Relaxed structures from a DFT study of atomic Rh adsorbed on Rh(111) precovered with 23.8 B per nm²

They can include metastable forms and reference structures, such as a clean host or a free molecule. Learned potentials proposed many of the starting structures, and made any amorphous part.

A slab (B24Rh65), relaxed in rev-vdW-DF2 with the first 32 atoms held:
89
Lattice="10.7803 0 0 -5.3901 9.336 0 0 0 22.5" pbc="T T F"
Rh 0 1.556 6
Rh 2.695 1.556 6
Rh 5.39 1.556 6
Rh 8.085 1.556 6
Rh -1.347 3.89 6
Rh 1.347 3.89 6
Rh 4.043 3.89 6
Rh 6.738 3.89 6
Rh -2.695 6.224 6
Rh 0 6.224 6
Rh 2.695 6.224 6
Rh 5.39 6.224 6
Rh -4.043 8.558 6
Rh -1.348 8.558 6
Rh 1.348 8.558 6
Rh 4.043 8.558 6
Rh 1.347 0.778 8.2
Rh 4.043 0.778 8.2
Rh 6.738 0.778 8.2
Rh 9.433 0.778 8.2
Rh 0 3.112 8.2
Rh 2.695 3.112 8.2
Rh 5.39 3.112 8.2
Rh 8.085 3.112 8.2
Rh -1.347 5.446 8.2
Rh 1.347 5.446 8.2
Rh 4.043 5.446 8.2
Rh 6.738 5.446 8.2
Rh -2.695 7.78 8.2
Rh 0 7.78 8.2
Rh 2.695 7.78 8.2
Rh 5.39 7.78 8.2
Rh 4.063 2.265 10.278
Rh 0.088 9.31 10.342
Rh -1.349 2.345 10.433
Rh 6.706 2.351 10.364
Rh 8.071 4.635 10.418
Rh 0.015 4.681 10.405
Rh 2.72 4.693 10.444
Rh -3.996 6.988 10.37
Rh 1.355 7.032 10.381
Rh 4.02 6.999 10.407
Rh -2.635 9.315 10.358
Rh 8.092 0.029 10.479
Rh -0.002 0.084 10.452
Rh 1.381 2.329 10.514
Rh 5.4 4.672 10.552
Rh -1.327 7.015 10.562
B 5.438 7.794 11.725
B 2.954 3.038 11.918
B 2.561 1.205 12.044
B 1.51 8.533 11.971
B -0.817 5.663 12.095
B 7.186 3.693 12.179
B 3.876 4.773 12.244
B 9.844 1.579 12.279
Rh 5.038 2.869 12.543
Rh -1.042 9.267 12.607
Rh 7.693 1.603 12.691
Rh 1.298 4.039 12.657
Rh -3.032 5.974 12.664
Rh 2.442 6.471 12.678
Rh -3.794 8.787 12.791
Rh -1.391 3.769 12.865
B -1.462 7.277 12.866
Rh 5.138 6.255 13.096
Rh 4.132 8.882 13.052
Rh 0.158 1.761 13.991
Rh -0.076 6.094 14.029
Rh 1.348 8.707 13.993
Rh 2.92 1.63 14.193
Rh 6.693 3.934 14.216
B 6.338 1.663 14.263
Rh 3.471 4.293 14.311
B 0.035 3.895 14.465
B 6.633 6.003 14.522
B -0.601 8.182 14.491
B 4.983 0.683 14.62
B 4.899 2.613 14.605
B 3.161 7.403 14.573
B -5.122 9.133 14.578
B 1.61 3.181 14.714
B 1.933 6.359 14.796
B 4.721 7.655 14.808
B 1.418 4.804 15.012
Rh -2.449 7.184 15.016
B -3.444 9.088 14.977
B 6.321 7.704 15.221
B -1.776 9.22 15.197

A slab (B24Rh65), relaxed in rev-vdW-DF2 with the first 32 atoms held:
89
Lattice="10.7803 0 0 -5.3901 9.336 0 0 0 22.5" pbc="T T F"
Rh 0 1.556 6
Rh 2.695 1.556 6
Rh 5.39 1.556 6
Rh 8.085 1.556 6
Rh -1.347 3.89 6
Rh 1.347 3.89 6
Rh 4.043 3.89 6
Rh 6.738 3.89 6
Rh -2.695 6.224 6
Rh 0 6.224 6
Rh 2.695 6.224 6
Rh 5.39 6.224 6
Rh -4.043 8.558 6
Rh -1.348 8.558 6
Rh 1.348 8.558 6
Rh 4.043 8.558 6
Rh 1.347 0.778 8.2
Rh 4.043 0.778 8.2
Rh 6.738 0.778 8.2
Rh 9.433 0.778 8.2
Rh 0 3.112 8.2
Rh 2.695 3.112 8.2
Rh 5.39 3.112 8.2
Rh 8.085 3.112 8.2
Rh -1.347 5.446 8.2
Rh 1.347 5.446 8.2
Rh 4.043 5.446 8.2
Rh 6.738 5.446 8.2
Rh -2.695 7.78 8.2
Rh 0 7.78 8.2
Rh 2.695 7.78 8.2
Rh 5.39 7.78 8.2
Rh 9.392 2.355 10.327
Rh 5.401 4.599 10.344
Rh 2.664 4.707 10.347
Rh -3.928 6.986 10.292
Rh 0.022 0.082 10.447
Rh 2.714 0.058 10.354
Rh 4.023 2.336 10.391
Rh 6.677 2.333 10.427
Rh 1.347 2.386 10.446
Rh 0.039 4.676 10.404
Rh -1.349 7.012 10.367
Rh 1.328 7.03 10.379
Rh 8.074 0.007 10.497
Rh 4.107 7 10.452
Rh 0 9.312 10.472
Rh 8.054 4.658 10.756
B 5.813 7.88 11.783
B 4.044 5.159 11.909
B 9.969 1.288 12.045
B -0.884 5.574 12.003
B 1.564 8.499 12.049
B 3.161 0.924 12.231
B 7.849 3.662 12.543
Rh 5.892 5.925 12.547
Rh 2.543 6.455 12.632
Rh -2.946 8.117 12.594
Rh 5.15 1.564 12.678
Rh 7.94 1.613 12.687
Rh -0.717 3.356 12.669
Rh 2.73 3.447 12.67
Rh -0.233 7.491 12.736
Rh 4.322 8.685 12.963
Rh 1.132 1.142 13.094
Rh -2.287 5.559 13.575
B 4.459 3.214 13.818
B -4.585 8.531 13.819
B 0.864 3.066 14.037
Rh 0.648 5.133 14.002
Rh 6.496 3.61 14.158
Rh 1.791 8.624 14.185
B 6.792 1.356 14.413
Rh 3.469 0.374 14.501
Rh 4.131 5.221 14.499
B 5.307 7.141 14.487
B 3.596 7.338 14.46
B 6.296 5.621 14.64
B -3.776 7.178 14.591
B 2.103 2.084 14.74
B 2.255 3.942 14.722
B -2.148 7.581 14.666
B 2.265 6.327 14.801
B -0.818 6.479 14.789
B 5.255 1.992 14.861
B 5.527 0.36 15.018
B -0.494 8.111 15.034
B 0.756 6.942 15.108
Rh 3.646 2.805 15.819

A slab (B24Rh65), relaxed in rev-vdW-DF2 with the first 32 atoms held:
89
Lattice="10.7803 0 0 -5.3901 9.336 0 0 0 22.5" pbc="T T F"
Rh 0 1.556 6
Rh 2.695 1.556 6
Rh 5.39 1.556 6
Rh 8.085 1.556 6
Rh -1.347 3.89 6
Rh 1.347 3.89 6
Rh 4.043 3.89 6
Rh 6.738 3.89 6
Rh -2.695 6.224 6
Rh 0 6.224 6
Rh 2.695 6.224 6
Rh 5.39 6.224 6
Rh -4.043 8.558 6
Rh -1.348 8.558 6
Rh 1.348 8.558 6
Rh 4.043 8.558 6
Rh 1.347 0.778 8.2
Rh 4.043 0.778 8.2
Rh 6.738 0.778 8.2
Rh 9.433 0.778 8.2
Rh 0 3.112 8.2
Rh 2.695 3.112 8.2
Rh 5.39 3.112 8.2
Rh 8.085 3.112 8.2
Rh -1.347 5.446 8.2
Rh 1.347 5.446 8.2
Rh 4.043 5.446 8.2
Rh 6.738 5.446 8.2
Rh -2.695 7.78 8.2
Rh 0 7.78 8.2
Rh 2.695 7.78 8.2
Rh 5.39 7.78 8.2
Rh 4.084 2.348 10.312
Rh 6.715 2.37 10.291
Rh 0.004 4.686 10.3
Rh 8.091 0.038 10.428
Rh -1.315 2.331 10.379
Rh 1.363 2.316 10.415
Rh 8.097 4.642 10.43
Rh -3.999 6.964 10.402
Rh -1.333 6.984 10.376
Rh 1.329 7.05 10.386
Rh 3.98 6.961 10.429
Rh 0.012 0.021 10.507
Rh 2.691 4.671 10.466
Rh -2.631 9.326 10.471
Rh 5.413 0.02 10.579
Rh 5.418 4.659 10.757
B 5.368 7.603 11.778
B -1.201 5.397 11.919
B 2.781 3.02 11.955
B 7.031 3.622 11.971
B 1.605 8.432 11.993
B 1.748 1.143 12.134
B 9.351 1.297 12.184
B 3.843 4.768 12.228
Rh 0.929 3.922 12.5
Rh 7.199 1.395 12.598
Rh 3.94 1.355 12.65
Rh 2.217 6.292 12.734
Rh -1.353 8.056 12.688
Rh -1.73 3.369 12.821
Rh -3.172 5.802 12.879
Rh -3.949 8.526 12.862
Rh 3.808 8.678 12.963
Rh 4.911 6.185 13.287
Rh 5.837 3.536 13.633
Rh 0.14 1.467 13.651
Rh 3.171 3.768 13.98
Rh -0.604 5.684 13.955
Rh 1.116 8.568 14.028
B 5.918 1.395 14.199
B -0.206 3.567 14.305
B -2.227 7.026 14.44
B 6.293 5.262 14.511
B 5.497 8.906 14.544
B 4.42 2.168 14.628
B 4.65 0.34 14.709
B 1.319 2.927 14.729
B 1.167 4.631 14.681
B 1.298 6.363 14.658
B 2.694 7.314 14.679
B -0.633 7.722 14.661
B 4.237 7.675 14.897
Rh 2.561 1.234 15.005
B -3.669 8.421 15.119
B -2.006 8.625 15.076
B 5.751 7.472 15.473
Rh -3.466 6.242 15.835

A slab (B24Rh65), relaxed in rev-vdW-DF2 with the first 32 atoms held:
89
Lattice="10.7803 0 0 -5.3901 9.336 0 0 0 22.5" pbc="T T F"
Rh 0 1.556 6
Rh 2.695 1.556 6
Rh 5.39 1.556 6
Rh 8.085 1.556 6
Rh -1.347 3.89 6
Rh 1.347 3.89 6
Rh 4.043 3.89 6
Rh 6.738 3.89 6
Rh -2.695 6.224 6
Rh 0 6.224 6
Rh 2.695 6.224 6
Rh 5.39 6.224 6
Rh -4.043 8.558 6
Rh -1.348 8.558 6
Rh 1.348 8.558 6
Rh 4.043 8.558 6
Rh 1.347 0.778 8.2
Rh 4.043 0.778 8.2
Rh 6.738 0.778 8.2
Rh 9.433 0.778 8.2
Rh 0 3.112 8.2
Rh 2.695 3.112 8.2
Rh 5.39 3.112 8.2
Rh 8.085 3.112 8.2
Rh -1.347 5.446 8.2
Rh 1.347 5.446 8.2
Rh 4.043 5.446 8.2
Rh 6.738 5.446 8.2
Rh -2.695 7.78 8.2
Rh 0 7.78 8.2
Rh 2.695 7.78 8.2
Rh 5.39 7.78 8.2
Rh 2.7 4.718 10.349
Rh -0.009 9.326 10.348
Rh 2.755 0.022 10.383
Rh 1.369 2.326 10.359
Rh -1.35 2.369 10.392
Rh 4.041 2.358 10.422
Rh 6.716 2.37 10.425
Rh 0.071 4.675 10.426
Rh 5.386 4.651 10.405
Rh -3.973 6.949 10.395
Rh -1.345 6.98 10.364
Rh 4.006 6.988 10.381
Rh 0.007 0.048 10.503
Rh 8.066 0.008 10.482
Rh 1.341 7.036 10.476
Rh -2.694 4.682 10.558
B 5.434 7.649 11.732
B 1.286 8.669 11.936
B -0.679 5.819 12.046
B 1.943 1.28 12.142
B 9.938 1.302 12.053
B 3.865 4.454 12.101
B 7.464 3.578 12.195
B 3.52 2.543 12.439
Rh 1.651 3.694 12.54
Rh 5.334 1.389 12.575
Rh 7.984 1.584 12.704
Rh -1.131 3.755 12.719
Rh 2.672 6.263 12.672
Rh -0.88 8.076 12.663
Rh -3.646 8.525 12.685
Rh 5.325 5.825 12.76
Rh 4.257 8.676 13.081
Rh -2.741 5.932 13.273
Rh 0.393 1.531 13.721
Rh 6.548 3.573 14.018
Rh 0.223 5.857 13.993
Rh 1.597 8.652 13.976
Rh 3.07 1.17 14.081
Rh 3.753 3.848 14.205
B 0.306 3.673 14.28
B 6.55 1.399 14.391
B -4.749 8.916 14.426
B 5.005 2.144 14.62
B 1.833 2.844 14.64
B 6.452 5.583 14.568
B -1.519 6.978 14.555
B 3.216 7.404 14.555
B -3.111 7.784 14.678
B 5.14 0.376 14.766
B 2.483 5.918 14.787
B -0.127 7.902 14.762
B 1.696 4.492 14.904
B -1.626 8.624 14.915
B 4.703 8.088 15.061
B 6.217 7.48 15.44
Rh 4.717 6.101 15.473

A slab (B24Rh65), relaxed in rev-vdW-DF2 with the first 32 atoms held:
89
Lattice="10.7803 0 0 -5.3901 9.336 0 0 0 22.5" pbc="T T F"
Rh 0 1.556 6
Rh 2.695 1.556 6
Rh 5.39 1.556 6
Rh 8.085 1.556 6
Rh -1.347 3.89 6
Rh 1.347 3.89 6
Rh 4.043 3.89 6
Rh 6.738 3.89 6
Rh -2.695 6.224 6
Rh 0 6.224 6
Rh 2.695 6.224 6
Rh 5.39 6.224 6
Rh -4.043 8.558 6
Rh -1.348 8.558 6
Rh 1.348 8.558 6
Rh 4.043 8.558 6
Rh 1.347 0.778 8.2
Rh 4.043 0.778 8.2
Rh 6.738 0.778 8.2
Rh 9.433 0.778 8.2
Rh 0 3.112 8.2
Rh 2.695 3.112 8.2
Rh 5.39 3.112 8.2
Rh 8.085 3.112 8.2
Rh -1.347 5.446 8.2
Rh 1.347 5.446 8.2
Rh 4.043 5.446 8.2
Rh 6.738 5.446 8.2
Rh -2.695 7.78 8.2
Rh 0 7.78 8.2
Rh 2.695 7.78 8.2
Rh 5.39 7.78 8.2
Rh 4.046 2.328 10.288
Rh 2.71 0.031 10.385
Rh 5.387 0.027 10.411
Rh 9.422 2.347 10.376
Rh 1.354 2.357 10.381
Rh 6.711 2.366 10.39
Rh 0.064 4.671 10.383
Rh 2.723 4.699 10.359
Rh -3.975 6.984 10.405
Rh -1.327 6.996 10.413
Rh 1.344 7.034 10.403
Rh 8.049 0.022 10.494
Rh -0.004 0.099 10.467
Rh -2.678 4.678 10.469
Rh 4.012 6.999 10.466
Rh 5.42 4.652 10.703
B 5.458 7.772 11.723
B 3.525 3.376 11.945
B 1.374 8.505 11.944
B -0.822 5.666 11.995
B 7.337 3.727 12.128
B 3.9 5.243 12.067
B -0.72 1.518 12.155
B 3.362 0.577 12.283
Rh 1.493 3.916 12.517
Rh 5.021 1.741 12.613
Rh 7.857 1.694 12.639
Rh -1.214 3.663 12.748
Rh -0.785 8.227 12.723
Rh 2.351 6.556 12.818
Rh -3.66 8.613 12.767
Rh -2.71 6.034 12.984
Rh 4.24 8.906 13.014
Rh 5.265 6.33 13.254
Rh 0.389 1.665 13.891
Rh 3.766 3.857 13.936
Rh 6.576 3.851 14.003
Rh -0.101 5.772 14.014
Rh 1.519 8.979 13.987
B 6.518 1.699 14.375
B 0.344 3.725 14.394
Rh 3.037 1.151 14.493
B 1.907 2.998 14.536
B -1.668 7.17 14.454
B 6.777 5.801 14.638
B 3.125 7.866 14.585
B -4.67 9.035 14.617
B 4.994 2.398 14.695
B 1.751 4.747 14.723
B 5.168 0.648 14.792
B 1.518 6.898 14.798
B -0.032 7.762 14.841
B 4.757 7.888 14.856
B -3.03 8.383 14.862
B 6.346 7.387 15.118
B -1.393 8.692 15.131
Rh 3.27 6.04 15.415

A slab (B24Rh64), relaxed in rev-vdW-DF2 with the first 32 atoms held:
88
Lattice="10.7803 0 0 -5.3901 9.336 0 0 0 22.5" pbc="T T F"
Rh 0 1.556 6
Rh 2.695 1.556 6
Rh 5.39 1.556 6
Rh 8.085 1.556 6
Rh -1.347 3.89 6
Rh 1.347 3.89 6
Rh 4.043 3.89 6
Rh 6.738 3.89 6
Rh -2.695 6.224 6
Rh 0 6.224 6
Rh 2.695 6.224 6
Rh 5.39 6.224 6
Rh -4.043 8.558 6
Rh -1.348 8.558 6
Rh 1.348 8.558 6
Rh 4.043 8.558 6
Rh 1.347 0.778 8.2
Rh 4.043 0.778 8.2
Rh 6.738 0.778 8.2
Rh 9.433 0.778 8.2
Rh 0 3.112 8.2
Rh 2.695 3.112 8.2
Rh 5.39 3.112 8.2
Rh 8.085 3.112 8.2
Rh -1.347 5.446 8.2
Rh 1.347 5.446 8.2
Rh 4.043 5.446 8.2
Rh 6.738 5.446 8.2
Rh -2.695 7.78 8.2
Rh 0 7.78 8.2
Rh 2.695 7.78 8.2
Rh 5.39 7.78 8.2
Rh 4.093 2.345 10.307
Rh 6.723 2.385 10.307
Rh 0.006 4.68 10.309
Rh 8.078 0.048 10.411
Rh -1.314 2.33 10.396
Rh 1.369 2.297 10.399
Rh -3.991 6.961 10.402
Rh -1.331 6.981 10.388
Rh 1.329 7.049 10.397
Rh 3.968 6.959 10.414
Rh 0.005 0.029 10.471
Rh 5.421 0.027 10.545
Rh 8.093 4.633 10.458
Rh 2.683 4.66 10.455
Rh -2.621 9.326 10.46
Rh 5.409 4.662 10.726
B 5.365 7.66 11.73
B 2.793 2.989 11.94
B -1.189 5.358 11.918
B 6.932 3.635 12.045
B 1.61 8.44 12.009
B 1.77 1.194 12.175
B 9.327 1.316 12.223
B 3.831 4.702 12.211
Rh 0.933 3.841 12.505
Rh 7.147 1.391 12.618
Rh 4.002 1.384 12.655
Rh 2.228 6.237 12.728
Rh -1.286 8.095 12.685
Rh -1.76 3.358 12.843
Rh -3.913 8.555 12.793
Rh -3.146 5.82 12.92
Rh 3.757 8.67 12.894
Rh 4.924 6.186 13.162
Rh 0.1 1.418 13.712
Rh 5.945 3.637 13.832
Rh -0.575 5.663 13.931
Rh 3.199 3.721 13.978
Rh 1.142 8.527 14.057
B 5.925 1.369 14.245
B -0.205 3.531 14.309
B -2.255 7.059 14.326
B 4.438 2.134 14.647
B 6.332 5.564 14.57
B 5.57 8.8 14.58
B 4.646 0.267 14.689
B 1.333 2.868 14.709
B 1.179 4.578 14.679
B 1.357 6.298 14.665
B 2.744 7.255 14.674
B -0.62 7.664 14.671
B 4.284 7.677 14.777
Rh 2.552 1.103 14.937
B -3.587 8.294 14.992
B 5.899 7.162 15.084
B -1.973 8.509 15.197
